Relaxed structures: Re(0001) on MoN(10−11) (δ-MoN structure)

The metal film is strained to fit the substrate, and the learned potential PET-MAD placed it. DFT then relaxed the substrate's upper half and the film's two nearest planes, with the rest of the film rigid.

The strained film alone (48 Re atoms), relaxed in r2SCAN+rVV10:
48
Lattice="-2.0401 5.3475 0 -14.0164 -5.3475 0 0 0 29.3324" pbc="T T F"
Re -12.195 -3.081 17.195
Re -9.87 -1.845 17.207
Re -13.184 -0.593 17.168
Re -5.351 -0.038 17.173
Re -2.65 0.241 17.169
Re -11.005 1.003 17.194
Re -6.275 2.467 17.191
Re -3.718 3.085 17.183
Re -14.032 -5.3 17.506
Re -14.919 -2.583 17.513
Re -7.086 -2.482 17.545
Re -7.954 0.26 17.553
Re -3.402 -1.218 19.145
Re -4.513 1.39 19.128
Re -10.501 -3.793 19.157
Re -11.627 -1.129 19.156
Re -13.216 -3.469 19.396
Re -8.857 -1.542 19.413
Re -14.304 -0.745 19.405
Re -6.244 -0.704 19.414
Re -1.68 0.907 19.392
Re -9.811 1.093 19.411
Re -7.249 2.066 19.409
Re -2.721 3.522 19.386
Re -14.147 -4.629 21.575
Re -9.475 -2.847 21.575
Re -12.321 -2.401 21.575
Re -15.168 -1.956 21.575
Re -4.803 -1.064 21.575
Re -7.649 -0.619 21.575
Re -10.495 -0.173 21.575
Re -13.341 0.272 21.575
Re -2.977 1.164 21.575
Re -5.823 1.609 21.575
Re -8.669 2.055 21.575
Re -3.997 3.837 21.575
Re -11.033 -3.441 23.8
Re -13.879 -2.996 23.8
Re -6.361 -1.659 23.8
Re -9.207 -1.213 23.8
Re -12.053 -0.767 23.8
Re -14.899 -0.322 23.8
Re -1.689 0.124 23.8
Re -4.535 0.569 23.8
Re -7.381 1.015 23.8
Re -10.227 1.461 23.8
Re -2.709 2.798 23.8
Re -5.555 3.243 23.8

The substrate's slab alone (48 Mo and 48 N atoms), relaxed in r2SCAN+rVV10:
96
Lattice="-2.0401 5.3475 0 -14.0164 -5.3475 0 0 0 29.3324" pbc="T T F"
N -11.019 -1.142 5.5
N -12.053 1.526 5.521
N -4.025 1.526 5.521
N -5.031 4.206 5.5
Mo -9.969 2.321 5.948
Mo -1.941 2.321 5.948
Mo -11.844 -2.978 5.959
N -13.986 -2.271 6.036
N -5.957 -2.271 6.036
Mo -8.965 -0.358 5.964
Mo -0.937 -0.358 5.964
Mo -12.859 -0.323 5.96
Mo -4.831 -0.323 5.96
N -14.994 0.403 6.04
N -6.966 0.403 6.04
Mo -5.856 2.369 5.959
N -8.989 -1.918 7.401
N -10.025 0.79 7.403
N -1.997 0.79 7.403
N -3.001 3.429 7.401
Mo -14.017 -3.837 7.502
Mo -15.05 -1.127 7.509
Mo -7.021 -1.127 7.509
Mo -8.029 1.51 7.502
Mo -10.037 -3.823 7.6
Mo -11.061 -1.164 7.583
Mo -4.049 1.525 7.6
Mo -5.073 4.184 7.583
N -11.995 -3.05 8.037
N -13.012 -0.368 8.037
N -4.983 -0.368 8.037
N -6.006 2.297 8.037
N -14.793 -2.587 9.15
N -8.805 2.761 9.15
N -13.87 -5.287 9.165
N -7.881 0.061 9.165
Mo -8.772 -1.941 9.602
Mo -13.848 0.828 9.644
Mo -5.819 0.828 9.644
Mo -9.876 0.952 9.602
Mo -1.848 0.952 9.602
Mo -2.784 3.406 9.602
Mo -12.786 -1.815 9.653
Mo -4.758 -1.815 9.653
N -10.764 -1.044 9.768
N -2.736 -1.044 9.768
N -9.87 -3.766 9.885
N -3.882 1.582 9.885
N -12.875 -3.374 11.139
N -13.938 -0.739 11.131
N -5.91 -0.739 11.131
N -6.887 1.973 11.139
Mo -13.946 -5.257 11.298
Mo -14.91 -2.703 11.314
Mo -10.913 -2.551 11.313
Mo -11.898 -0.024 11.308
Mo -3.87 -0.024 11.308
Mo -7.958 0.09 11.298
Mo -8.921 2.644 11.314
Mo -4.925 2.797 11.313
N -8.848 -1.857 11.769
N -9.934 0.804 11.78
N -1.906 0.804 11.78
N -2.86 3.491 11.769
N -11.736 -1.42 12.941
N -12.73 1.265 12.884
N -4.702 1.265 12.884
N -5.748 3.928 12.941
Mo -12.646 -3.34 13.354
Mo -9.701 -0.651 13.429
Mo -13.695 -0.595 13.351
Mo -5.667 -0.595 13.351
Mo -6.657 2.008 13.354
Mo -3.713 4.696 13.429
N -13.716 -5.228 13.52
N -14.711 -2.568 13.525
N -7.728 0.119 13.52
Mo -10.717 2.034 13.453
Mo -2.688 2.034 13.453
N -8.723 2.78 13.525
N -9.744 -2.186 14.897
N -10.759 0.476 14.902
N -2.731 0.476 14.902
N -3.756 3.161 14.897
Mo -11.885 -1.474 14.987
Mo -7.749 -1.439 14.967
Mo -12.907 1.189 14.987
Mo -8.776 1.247 14.981
Mo -4.879 1.189 14.987
Mo -0.748 1.247 14.981
Mo -5.897 3.874 14.987
Mo -1.761 3.908 14.967
N -12.699 -3.326 15.436
N -13.729 -0.646 15.433
N -5.7 -0.646 15.433
N -6.711 2.022 15.436

The strained film alone (48 Re atoms), relaxed in r2SCAN+rVV10:
48
Lattice="-2.0401 5.3475 0 -14.0164 -5.3475 0 0 0 29.3324" pbc="T T F"
Re -13.399 -4.71 17.583
Re -8.727 -2.928 17.583
Re -11.573 -2.482 17.583
Re -14.419 -2.036 17.583
Re -4.054 -1.145 17.583
Re -6.901 -0.699 17.583
Re -9.747 -0.254 17.583
Re -12.593 0.192 17.583
Re -2.228 1.083 17.583
Re -5.075 1.529 17.583
Re -7.921 1.974 17.583
Re -3.249 3.757 17.583
Re -10.284 -3.52 19.611
Re -13.131 -3.075 19.611
Re -5.612 -1.738 19.611
Re -8.458 -1.292 19.611
Re -11.305 -0.847 19.611
Re -14.151 -0.401 19.611
Re -0.94 0.045 19.611
Re -3.786 0.49 19.611
Re -6.632 0.936 19.611
Re -9.478 1.381 19.611
Re -1.96 2.718 19.611
Re -4.806 3.164 19.611
Re -13.41 -4.713 21.829
Re -8.738 -2.93 21.829
Re -11.584 -2.485 21.829
Re -14.43 -2.039 21.829
Re -4.066 -1.148 21.829
Re -6.912 -0.702 21.829
Re -9.758 -0.257 21.829
Re -12.604 0.189 21.829
Re -2.24 1.08 21.829
Re -5.086 1.526 21.829
Re -7.932 1.971 21.829
Re -3.26 3.754 21.829
Re -10.296 -3.525 24.054
Re -13.142 -3.079 24.054
Re -5.624 -1.742 24.054
Re -8.47 -1.296 24.054
Re -11.316 -0.851 24.054
Re -14.162 -0.405 24.054
Re -0.951 0.04 24.054
Re -3.798 0.486 24.054
Re -6.644 0.932 24.054
Re -9.49 1.377 24.054
Re -1.971 2.714 24.054
Re -4.818 3.16 24.054
